Relaxed structures from a DFT study of W on Pd's site at the 1/2⟨110⟩ edge dislocation in Pd (Fm-3m)

They can include metastable forms and reference structures, such as a clean host or a free molecule. Learned potentials proposed many of the starting structures, and made any amorphous part.

The defect in the dipole's cell (Pd743W), relaxed in PBEsol with the first 504 atoms held:
744
Lattice="42.7653 0 0 0.0709 26.8455 2.3746 0 0 9.4982" pbc="T T T"
Pd 19.952 1.072 0.744
Pd 17.099 1.223 0.717
Pd 42.672 1.163 0.729
Pd 2.759 1.301 0.702
Pd 5.615 1.403 0.681
Pd 8.49 1.445 0.675
Pd 11.375 1.429 0.677
Pd 14.242 1.353 0.69
Pd 28.56 7.422 0.691
Pd 31.296 7.415 0.692
Pd 34.032 7.45 0.688
Pd 25.825 7.469 0.686
Pd 36.768 7.527 0.678
Pd 23.094 7.56 0.677
Pd 17.703 7.836 0.699
Pd 2.09 7.926 0.721
Pd 34.149 0.783 0.792
Pd 36.985 0.884 0.775
Pd 39.826 1.018 0.753
Pd 15.075 7.994 0.783
Pd 4.701 8.055 0.832
Pd 12.482 8.064 0.921
Pd 9.889 8.043 1.013
Pd 7.291 8.064 0.969
Pd 1.243 3.424 1.444
Pd 15.761 3.484 1.424
Pd 4.111 3.552 1.403
Pd 7.01 3.616 1.367
Pd 9.948 3.619 1.358
Pd 12.875 3.589 1.381
Pd 29.904 2.946 1.537
Pd 27.099 2.981 1.532
Pd 32.707 2.965 1.535
Pd 35.514 3.035 1.523
Pd 24.288 3.066 1.517
Pd 38.33 3.146 1.502
Pd 21.464 3.19 1.493
Pd 18.623 3.336 1.463
Pd 41.16 3.28 1.475
Pd 32.646 9.678 1.485
Pd 35.349 9.732 1.488
Pd 38.043 9.832 1.492
Pd 19.187 10.027 1.525
Pd 40.721 9.968 1.505
Pd 0.616 10.122 1.538
Pd 16.535 10.191 1.566
Pd 3.267 10.27 1.586
Pd 5.924 10.349 1.65
Pd 13.882 10.313 1.624
Pd 37.923 16.639 1.573
Pd 40.577 16.795 1.613
Pd 0.483 16.94 1.633
Pd 3.171 17.056 1.639
Pd 5.872 17.128 1.643
Pd 11.281 17.143 1.644
Pd 13.982 17.092 1.639
Pd 8.577 17.154 1.645
Pd 11.226 10.348 1.686
Pd 8.577 10.352 1.699
Pd 8.475 5.786 1.98
Pd 11.438 5.781 2
Pd 14.426 5.729 2.107
Pd 5.493 5.775 2.059
Pd 39.642 5.413 2.242
Pd 20.17 5.457 2.229
Pd 42.453 5.544 2.21
Pd 17.334 5.599 2.187
Pd 2.546 5.68 2.16
Pd 25.754 5.236 2.28
Pd 28.529 5.183 2.29
Pd 31.3 5.176 2.292
Pd 34.073 5.216 2.284
Pd 22.97 5.331 2.259
Pd 36.852 5.298 2.267
Pd 36.66 12.037 2.307
Pd 39.332 12.167 2.324
Pd 41.996 12.32 2.348
Pd 4.317 26.004 2.342
Pd 12.827 26.043 2.337
Pd 7.152 26.075 2.332
Pd 9.99 26.089 2.332
Pd 1.894 12.47 2.375
Pd 15.253 12.525 2.39
Pd 4.564 12.58 2.404
Pd 7.238 12.622 2.434
Pd 9.909 12.623 2.443
Pd 12.581 12.602 2.422
Pd 39.099 18.989 2.442
Pd 4.473 19.346 2.444
Pd 7.209 19.397 2.438
Pd 9.945 19.406 2.438
Pd 12.681 19.374 2.441
Pd 35.701 25.475 2.435
Pd 38.553 25.603 2.409
Pd 41.402 25.748 2.385
Pd 1.48 25.888 2.362
Pd 15.665 25.943 2.352
Pd 41.786 19.131 2.461
Pd 1.74 19.254 2.455
Pd 9.933 1.444 3.05
Pd 21.734 7.62 3.048
Pd 38.132 7.58 3.047
Pd 40.849 7.706 3.042
Pd 38.405 0.949 3.139
Pd 18.526 1.148 3.105
Pd 41.248 1.09 3.115
Pd 1.333 1.235 3.09
Pd 15.671 1.293 3.078
Pd 4.186 1.359 3.065
Pd 7.05 1.432 3.051
Pd 12.811 1.399 3.056
Pd 27.192 7.44 3.064
Pd 29.928 7.414 3.066
Pd 32.664 7.428 3.065
Pd 24.458 7.51 3.056
Pd 35.4 7.484 3.058
Pd 0.767 7.849 3.065
Pd 19.036 7.759 3.056
Pd 16.382 7.917 3.107
Pd 3.401 8 3.143
Pd 37.971 14.367 3.131
Pd 32.732 0.751 3.17
Pd 35.567 0.828 3.159
Pd 13.777 8.047 3.224
Pd 40.634 14.519 3.158
Pd 0.533 14.671 3.181
Pd 3.207 14.797 3.197
Pd 13.942 14.833 3.203
Pd 5.89 14.87 3.212
Pd 8.575 14.893 3.223
Pd 11.259 14.882 3.219
Pd 3.027 21.535 3.233
Pd 5.805 21.612 3.218
Pd 8.577 21.646 3.212
Pd 11.348 21.633 3.215
Pd 14.124 21.575 3.226
Pd 5.997 8.076 3.279
Pd 37.345 21.156 3.336
Pd 40.196 21.293 3.289
Pd 0.238 21.423 3.258
Pd 8.589 8.047 3.383
Pd 11.187 8.053 3.356
Pd 8.476 3.621 3.733
Pd 11.417 3.611 3.74
Pd 17.194 3.412 3.819
Pd 42.581 3.352 3.835
Pd 2.674 3.493 3.799
Pd 14.322 3.546 3.776
Pd 5.555 3.595 3.758
Pd 31.305 2.949 3.912
Pd 25.695 3.018 3.901
Pd 28.502 2.957 3.91
Pd 34.11 2.994 3.905
Pd 22.878 3.124 3.88
Pd 36.921 3.086 3.888
Pd 39.743 3.211 3.863
Pd 20.046 3.261 3.853
Pd 33.998 9.699 3.861
Pd 36.698 9.776 3.864
Pd 39.384 9.897 3.871
Pd 42.053 10.044 3.894
Pd 17.86 10.109 3.918
Pd 1.941 10.2 3.935
Pd 4.595 10.321 3.991
Pd 12.553 10.34 4.032
Pd 15.209 10.262 3.968
Pd 39.249 16.718 3.97
Pd 41.91 16.87 4
Pd 1.825 17.003 4.012
Pd 4.52 17.098 4.015
Pd 7.224 17.146 4.019
Pd 12.632 17.124 4.016
Pd 9.929 17.153 4.02
Pd 41.49 23.557 4.024
Pd 1.553 23.69 3.998
Pd 15.594 23.741 3.99
Pd 4.367 23.796 3.978
Pd 12.782 23.831 3.973
Pd 7.174 23.86 3.968
Pd 9.977 23.872 3.967
Pd 9.901 10.349 4.076
Pd 7.252 10.355 4.055
Pd 38.644 23.414 4.054
Pd 6.989 5.788 4.382
Pd 9.954 5.783 4.352
Pd 12.933 5.767 4.423
Pd 4.006 5.738 4.491
Pd 15.892 5.67 4.529
Pd 24.363 5.279 4.645
Pd 21.572 5.391 4.62
Pd 38.245 5.352 4.63
Pd 18.758 5.527 4.585
Pd 41.043 5.477 4.601
Pd 1.108 5.613 4.563
Pd 27.142 5.204 4.661
Pd 29.914 5.174 4.666
Pd 32.686 5.19 4.664
Pd 35.461 5.252 4.652
Pd 35.319 11.989 4.675
Pd 37.998 12.097 4.69
Pd 40.665 12.242 4.71
Pd 0.562 12.397 4.736
Pd 42.824 25.82 4.747
Pd 17.086 25.878 4.738
Pd 2.899 25.951 4.726
Pd 5.735 26.046 4.71
Pd 14.246 25.999 4.718
Pd 8.571 26.089 4.706
Pd 11.409 26.073 4.708
Pd 3.228 12.533 4.763
Pd 16.587 12.46 4.75
Pd 5.901 12.609 4.794
Pd 8.574 12.625 4.817
Pd 11.244 12.617 4.81
Pd 13.917 12.572 4.78
Pd 37.772 18.913 4.79
Pd 40.437 19.062 4.831
Pd 0.378 19.195 4.834
Pd 3.105 19.305 4.824
Pd 14.048 19.342 4.819
Pd 5.841 19.377 4.815
Pd 8.577 19.406 4.812
Pd 11.313 19.395 4.813
Pd 37.128 25.535 4.797
Pd 39.978 25.675 4.771
Pd 5.615 1.403 5.43
Pd 8.49 1.445 5.424
Pd 11.375 1.429 5.426
Pd 14.242 1.353 5.44
Pd 28.56 7.422 5.44
Pd 31.296 7.415 5.441
Pd 34.032 7.45 5.437
Pd 25.825 7.469 5.435
Pd 36.768 7.527 5.427
Pd 23.094 7.56 5.426
Pd 39.493 7.641 5.417
Pd 20.381 7.686 5.423
Pd 17.703 7.836 5.448
Pd 42.196 7.776 5.423
Pd 34.149 0.783 5.541
Pd 36.985 0.884 5.524
Pd 39.826 1.018 5.502
Pd 19.952 1.072 5.493
Pd 17.099 1.223 5.466
Pd 42.672 1.163 5.478
Pd 2.759 1.301 5.452
Pd 2.09 7.926 5.47
Pd 15.075 7.994 5.532
Pd 36.638 14.301 5.492
Pd 39.303 14.441 5.519
Pd 41.965 14.597 5.545
Pd 4.701 8.055 5.581
Pd 1.869 14.739 5.564
Pd 4.548 14.841 5.579
Pd 15.282 14.788 5.569
Pd 7.233 14.886 5.593
Pd 9.917 14.891 5.597
Pd 12.601 14.864 5.586
Pd 41.603 21.359 5.647
Pd 1.634 21.482 5.619
Pd 4.417 21.579 5.599
Pd 7.191 21.635 5.588
Pd 9.963 21.645 5.587
Pd 12.735 21.609 5.594
Pd 7.291 8.064 5.718
Pd 12.482 8.064 5.67
Pd 38.778 21.224 5.683
Pd 9.889 8.043 5.763
Pd 7.01 3.616 6.116
Pd 9.948 3.619 6.107
Pd 12.875 3.589 6.13
Pd 21.464 3.19 6.242
Pd 18.623 3.336 6.212
Pd 41.16 3.28 6.225
Pd 1.243 3.424 6.193
Pd 15.761 3.484 6.173
Pd 4.111 3.552 6.153
Pd 32.646 9.678 6.234
Pd 35.349 9.732 6.237
Pd 38.043 9.832 6.241
Pd 29.904 2.946 6.286
Pd 27.099 2.981 6.281
Pd 32.707 2.965 6.284
Pd 35.514 3.035 6.272
Pd 24.288 3.066 6.266
Pd 38.33 3.146 6.251
Pd 19.187 10.027 6.274
Pd 40.721 9.968 6.254
Pd 0.616 10.122 6.287
Pd 16.535 10.191 6.316
Pd 3.267 10.27 6.336
Pd 37.923 16.639 6.322
Pd 5.771 23.834 6.346
Pd 8.575 23.873 6.341
Pd 11.379 23.858 6.343
Pd 5.924 10.349 6.399
Pd 11.226 10.348 6.435
Pd 13.882 10.313 6.373
Pd 8.577 10.352 6.448
Pd 40.577 16.795 6.362
Pd 0.483 16.94 6.382
Pd 3.171 17.056 6.388
Pd 5.872 17.128 6.392
Pd 11.281 17.143 6.393
Pd 13.982 17.092 6.388
Pd 8.577 17.154 6.395
Pd 37.213 23.344 6.448
Pd 40.069 23.486 6.413
Pd 0.141 23.626 6.385
Pd 2.961 23.748 6.362
Pd 14.187 23.792 6.355
Pd 8.475 5.786 6.729
Pd 11.438 5.781 6.749
Pd 5.493 5.775 6.808
Pd 17.334 5.599 6.937
Pd 2.546 5.68 6.909
Pd 14.426 5.729 6.856
Pd 25.754 5.236 7.029
Pd 28.529 5.183 7.039
Pd 31.3 5.176 7.041
Pd 34.073 5.216 7.034
Pd 22.97 5.331 7.008
Pd 36.852 5.298 7.016
Pd 39.642 5.413 6.991
Pd 20.17 5.457 6.978
Pd 42.453 5.544 6.959
Pd 36.66 12.037 7.057
Pd 39.332 12.167 7.073
Pd 41.996 12.32 7.097
Pd 1.894 12.47 7.124
Pd 15.253 12.525 7.139
Pd 41.402 25.748 7.134
Pd 1.48 25.888 7.111
Pd 15.665 25.943 7.102
Pd 4.317 26.004 7.091
Pd 12.827 26.043 7.086
Pd 7.152 26.075 7.082
Pd 9.99 26.089 7.081
Pd 4.564 12.58 7.153
Pd 7.238 12.622 7.183
Pd 9.909 12.623 7.192
Pd 12.581 12.602 7.171
Pd 39.099 18.989 7.191
Pd 41.786 19.131 7.21
Pd 1.74 19.254 7.204
Pd 4.473 19.346 7.193
Pd 7.209 19.397 7.187
Pd 9.945 19.406 7.187
Pd 12.681 19.374 7.19
Pd 35.701 25.475 7.185
Pd 38.553 25.603 7.159
Pd 1.333 1.235 7.839
Pd 15.671 1.293 7.827
Pd 4.186 1.359 7.814
Pd 7.05 1.432 7.799
Pd 9.933 1.444 7.799
Pd 12.811 1.399 7.805
Pd 27.192 7.44 7.813
Pd 29.928 7.414 7.815
Pd 32.664 7.428 7.814
Pd 24.458 7.51 7.805
Pd 35.4 7.484 7.807
Pd 21.734 7.62 7.797
Pd 38.132 7.58 7.796
Pd 40.849 7.706 7.791
Pd 0.767 7.849 7.814
Pd 19.036 7.759 7.804
Pd 32.732 0.751 7.919
Pd 35.567 0.828 7.908
Pd 38.405 0.949 7.887
Pd 18.526 1.148 7.854
Pd 41.248 1.09 7.864
Pd 16.382 7.917 7.856
Pd 3.401 8 7.892
Pd 37.971 14.367 7.88
Pd 40.634 14.519 7.907
Pd 0.533 14.671 7.93
Pd 3.207 14.797 7.946
Pd 13.777 8.047 7.973
Pd 5.997 8.076 8.028
Pd 13.942 14.833 7.953
Pd 5.89 14.87 7.961
Pd 8.575 14.893 7.972
Pd 11.259 14.883 7.968
Pd 40.196 21.293 8.038
Pd 0.238 21.423 8.007
Pd 3.027 21.535 7.982
Pd 5.805 21.612 7.967
Pd 8.577 21.646 7.961
Pd 11.348 21.633 7.964
Pd 14.124 21.575 7.975
Pd 8.589 8.047 8.132
Pd 11.187 8.053 8.105
Pd 37.345 21.156 8.085
Pd 2.674 3.493 8.548
Pd 14.322 3.546 8.525
Pd 5.555 3.595 8.507
Pd 8.476 3.621 8.482
Pd 11.417 3.611 8.489
Pd 22.878 3.124 8.629
Pd 36.921 3.086 8.637
Pd 39.743 3.211 8.612
Pd 20.046 3.261 8.602
Pd 17.194 3.412 8.568
Pd 42.581 3.352 8.584
Pd 33.998 9.699 8.61
Pd 36.698 9.776 8.613
Pd 39.384 9.897 8.62
Pd 42.053 10.044 8.642
Pd 31.305 2.949 8.66
Pd 25.695 3.018 8.65
Pd 28.502 2.957 8.659
Pd 34.11 2.994 8.654
Pd 17.86 10.109 8.667
Pd 1.941 10.2 8.684
Pd 4.595 10.321 8.74
Pd 15.209 10.262 8.717
Pd 39.249 16.718 8.719
Pd 41.91 16.87 8.749
Pd 1.553 23.69 8.748
Pd 15.594 23.741 8.739
Pd 4.367 23.796 8.727
Pd 12.782 23.831 8.722
Pd 7.174 23.86 8.717
Pd 9.977 23.872 8.716
Pd 9.901 10.349 8.825
Pd 12.553 10.34 8.781
Pd 7.252 10.355 8.804
Pd 1.825 17.003 8.761
Pd 4.52 17.098 8.764
Pd 7.224 17.146 8.768
Pd 12.632 17.124 8.765
Pd 9.929 17.153 8.769
Pd 38.644 23.414 8.804
Pd 41.49 23.557 8.773
Pd 6.989 5.788 9.131
Pd 9.954 5.783 9.101
Pd 4.006 5.738 9.24
Pd 12.933 5.767 9.172
Pd 18.758 5.527 9.334
Pd 1.108 5.613 9.312
Pd 15.892 5.67 9.278
Pd 27.142 5.204 9.41
Pd 29.914 5.174 9.415
Pd 32.686 5.19 9.413
Pd 24.363 5.279 9.394
Pd 35.461 5.252 9.401
Pd 21.572 5.391 9.368
Pd 38.245 5.352 9.379
Pd 41.043 5.477 9.35
Pd 35.319 11.989 9.424
Pd 37.998 12.097 9.438
Pd 40.665 12.242 9.459
Pd 0.562 12.397 9.485
Pd 3.228 12.533 9.512
Pd 16.587 12.46 9.499
Pd 5.901 12.609 9.543
Pd 13.917 12.572 9.529
Pd 37.772 18.913 9.539
Pd 37.128 25.535 9.546
Pd 39.978 25.675 9.52
Pd 42.824 25.82 9.496
Pd 17.086 25.878 9.487
Pd 2.899 25.951 9.474
Pd 5.735 26.046 9.459
Pd 14.246 25.999 9.467
Pd 8.571 26.089 9.455
Pd 11.409 26.073 9.457
Pd 8.574 12.625 9.566
Pd 11.244 12.617 9.559
Pd 40.437 19.062 9.58
Pd 0.378 19.195 9.583
Pd 3.105 19.305 9.573
Pd 14.048 19.342 9.568
Pd 5.841 19.377 9.564
Pd 8.577 19.406 9.561
Pd 11.313 19.395 9.562
Pd 39.493 7.641 10.166
Pd 20.381 7.686 10.172
Pd 42.196 7.776 10.172
Pd 36.638 14.301 10.241
Pd 39.303 14.441 10.268
Pd 41.965 14.597 10.294
Pd 1.869 14.739 10.313
Pd 4.548 14.841 10.328
Pd 15.282 14.788 10.318
Pd 7.233 14.886 10.342
Pd 9.917 14.891 10.346
Pd 12.601 14.864 10.335
Pd 4.417 21.579 10.348
Pd 7.191 21.635 10.337
Pd 9.963 21.645 10.336
Pd 12.735 21.609 10.343
Pd 38.778 21.224 10.432
Pd 41.603 21.359 10.396
Pd 1.634 21.482 10.368
Pd 0.141 23.626 11.134
Pd 2.961 23.748 11.111
Pd 5.771 23.834 11.095
Pd 14.187 23.792 11.104
Pd 8.575 23.873 11.09
Pd 11.379 23.858 11.092
Pd 37.213 23.344 11.197
Pd 40.069 23.486 11.162
Pd 28.474 0.741 0.796
Pd 31.313 0.735 0.797
Pd 25.64 0.806 0.787
Pd 22.801 0.926 0.767
Pd 27.237 9.695 1.487
Pd 29.94 9.666 1.484
Pd 24.54 9.765 1.492
Pd 21.854 9.877 1.501
Pd 27.308 16.514 1.468
Pd 32.614 16.465 1.459
Pd 35.271 16.509 1.52
Pd 24.664 16.602 1.524
Pd 22.002 16.7 1.577
Pd 19.343 16.854 1.611
Pd 16.67 16.992 1.628
Pd 28.621 18.798 2.137
Pd 31.264 18.766 2.136
W 26.059 18.708 2.249
Pd 33.867 18.746 2.248
Pd 28.609 11.941 2.282
Pd 31.292 11.929 2.28
Pd 25.926 11.991 2.296
Pd 33.978 11.957 2.293
Pd 23.247 12.084 2.312
Pd 20.58 12.222 2.333
Pd 17.918 12.384 2.36
Pd 36.461 18.836 2.374
Pd 23.514 18.918 2.373
Pd 20.825 19.044 2.436
Pd 15.41 19.299 2.447
Pd 27.079 25.403 2.45
Pd 24.221 25.507 2.426
Pd 21.359 25.659 2.4
Pd 18.509 25.806 2.375
Pd 18.123 19.185 2.452
Pd 29.955 25.376 2.453
Pd 32.839 25.395 2.453
Pd 21.378 0.997 3.13
Pd 27.288 14.228 3.073
Pd 29.959 14.2 3.058
Pd 32.629 14.201 3.072
Pd 35.303 14.25 3.103
Pd 24.615 14.299 3.102
Pd 21.945 14.418 3.133
Pd 29.894 0.732 3.172
Pd 27.056 0.768 3.167
Pd 24.221 0.862 3.152
Pd 19.284 14.579 3.16
Pd 16.619 14.728 3.184
Pd 16.907 21.476 3.247
Pd 22.546 21.213 3.316
Pd 19.708 21.346 3.272
Pd 25.521 20.987 3.391
Pd 34.411 21.053 3.436
Pd 31.431 21.036 3.527
Pd 28.503 21.064 3.531
Pd 25.993 16.538 3.84
Pd 28.652 16.482 3.815
Pd 31.293 16.47 3.811
Pd 25.887 9.724 3.863
Pd 28.588 9.677 3.858
Pd 31.293 9.668 3.858
Pd 23.195 9.816 3.869
Pd 20.518 9.949 3.885
Pd 33.945 16.476 3.864
Pd 23.317 16.608 3.923
Pd 36.599 16.566 3.924
Pd 20.668 16.774 3.969
Pd 18.007 16.927 3.996
Pd 15.327 17.048 4.009
Pd 21.262 23.47 4.041
Pd 18.419 23.614 4.013
Pd 27.011 23.213 4.128
Pd 32.888 23.21 4.138
Pd 24.14 23.3 4.066
Pd 35.78 23.282 4.096
Pd 29.959 23.214 4.155
Pd 27.356 18.792 4.508
Pd 29.97 18.783 4.49
Pd 32.567 18.754 4.553
Pd 29.95 11.931 4.654
Pd 32.635 11.938 4.66
Pd 24.586 12.025 4.678
Pd 27.267 11.957 4.663
Pd 21.912 12.144 4.696
Pd 19.249 12.303 4.721
Pd 24.774 18.786 4.681
Pd 35.158 18.776 4.691
Pd 22.152 18.965 4.778
Pd 19.481 19.117 4.82
Pd 16.773 19.247 4.826
Pd 25.643 25.449 4.812
Pd 28.512 25.388 4.829
Pd 31.403 25.382 4.831
Pd 34.274 25.427 4.821
Pd 22.791 25.58 4.784
Pd 19.934 25.731 4.762
Pd 28.622 14.207 5.437
Pd 31.293 14.197 5.437
Pd 28.474 0.74 5.546
Pd 31.314 0.733 5.547
Pd 25.639 0.809 5.537
Pd 22.8 0.928 5.516
Pd 25.949 14.245 5.461
Pd 33.966 14.217 5.462
Pd 23.278 14.34 5.493
Pd 20.616 14.498 5.523
Pd 17.954 14.658 5.548
Pd 18.308 21.414 5.634
Pd 15.515 21.53 5.61
Pd 24.011 21.12 5.718
Pd 21.127 21.275 5.664
Pd 35.891 21.095 5.753
Pd 29.952 21.038 5.919
Pd 32.913 21.034 5.868
Pd 26.998 21.053 5.869
Pd 27.237 9.691 6.235
Pd 29.941 9.666 6.231
Pd 24.539 9.759 6.24
Pd 21.854 9.876 6.249
Pd 27.311 16.488 6.197
Pd 29.966 16.472 6.177
Pd 32.615 16.466 6.208
Pd 24.652 16.54 6.263
Pd 35.271 16.51 6.271
Pd 22.001 16.691 6.322
Pd 19.345 16.855 6.36
Pd 16.672 16.994 6.379
Pd 22.702 23.386 6.423
Pd 19.842 23.541 6.4
Pd 17.006 23.681 6.375
Pd 28.482 23.208 6.523
Pd 31.426 23.203 6.525
Pd 34.338 23.234 6.494
Pd 25.566 23.261 6.477
Pd 28.665 18.768 6.879
Pd 31.267 18.768 6.883
Pd 28.608 11.934 7.031
Pd 31.293 11.927 7.028
Pd 25.924 11.975 7.047
Pd 33.978 11.957 7.042
Pd 33.859 18.747 6.997
Pd 26.07 18.769 6.998
Pd 23.247 12.075 7.063
Pd 20.579 12.221 7.082
Pd 17.918 12.385 7.11
Pd 36.459 18.837 7.123
Pd 23.469 18.878 7.126
Pd 21.364 25.653 7.146
Pd 18.51 25.805 7.124
Pd 20.826 19.044 7.185
Pd 18.134 19.186 7.202
Pd 15.413 19.299 7.197
Pd 27.075 25.412 7.197
Pd 29.957 25.375 7.204
Pd 32.841 25.396 7.204
Pd 24.216 25.514 7.174
Pd 27.284 14.212 7.819
Pd 29.958 14.19 7.806
Pd 32.628 14.2 7.822
Pd 29.893 0.728 7.92
Pd 27.058 0.765 7.918
Pd 24.222 0.862 7.903
Pd 21.377 0.999 7.879
Pd 24.611 14.283 7.853
Pd 35.302 14.25 7.852
Pd 21.948 14.417 7.885
Pd 19.287 14.581 7.911
Pd 16.62 14.729 7.933
Pd 19.714 21.347 8.023
Pd 16.91 21.476 7.995
Pd 25.469 21.084 8.149
Pd 22.553 21.203 8.058
Pd 34.41 21.052 8.184
Pd 28.46 21.022 8.282
Pd 31.428 21.03 8.277
Pd 25.887 9.721 8.614
Pd 28.588 9.672 8.608
Pd 31.294 9.665 8.607
Pd 23.195 9.813 8.619
Pd 20.518 9.947 8.634
Pd 25.978 16.498 8.6
Pd 28.639 16.46 8.554
Pd 31.286 16.465 8.561
Pd 33.94 16.477 8.613
Pd 23.329 16.62 8.674
Pd 36.598 16.566 8.672
Pd 20.678 16.777 8.72
Pd 18.013 16.928 8.746
Pd 15.329 17.048 8.757
Pd 24.126 23.331 8.825
Pd 35.779 23.281 8.845
Pd 21.268 23.468 8.786
Pd 18.422 23.614 8.761
Pd 27.014 23.207 8.882
Pd 29.948 23.196 8.897
Pd 32.884 23.207 8.887
Pd 29.966 18.769 9.248
Pd 27.361 18.722 9.317
Pd 32.565 18.75 9.308
Pd 29.952 11.921 9.401
Pd 32.635 11.936 9.409
Pd 24.584 12.028 9.43
Pd 27.267 11.955 9.413
Pd 21.91 12.141 9.444
Pd 35.157 18.775 9.439
Pd 19.248 12.302 9.469
Pd 24.79 18.843 9.485
Pd 22.153 18.97 9.54
Pd 22.788 25.586 9.536
Pd 19.935 25.731 9.509
Pd 19.482 19.12 9.576
Pd 16.773 19.246 9.574
Pd 28.512 25.378 9.576
Pd 31.399 25.377 9.578
Pd 34.272 25.426 9.571
Pd 25.648 25.45 9.564
Pd 28.622 14.203 10.185
Pd 31.291 14.193 10.185
Pd 33.965 14.217 10.211
Pd 25.949 14.258 10.213
Pd 23.28 14.354 10.244
Pd 20.617 14.498 10.271
Pd 17.954 14.657 10.296
Pd 21.123 21.281 10.415
Pd 18.305 21.415 10.382
Pd 15.514 21.53 10.358
Pd 35.892 21.095 10.501
Pd 23.981 21.176 10.466
Pd 26.955 20.96 10.629
Pd 32.917 21.033 10.616
Pd 29.964 21.036 10.654
Pd 29.962 16.474 10.928
Pd 19.838 23.544 11.149
Pd 17.005 23.681 11.124
Pd 25.583 23.243 11.231
Pd 34.337 23.234 11.242
Pd 22.686 23.405 11.184
Pd 28.471 23.19 11.262
Pd 31.42 23.202 11.272
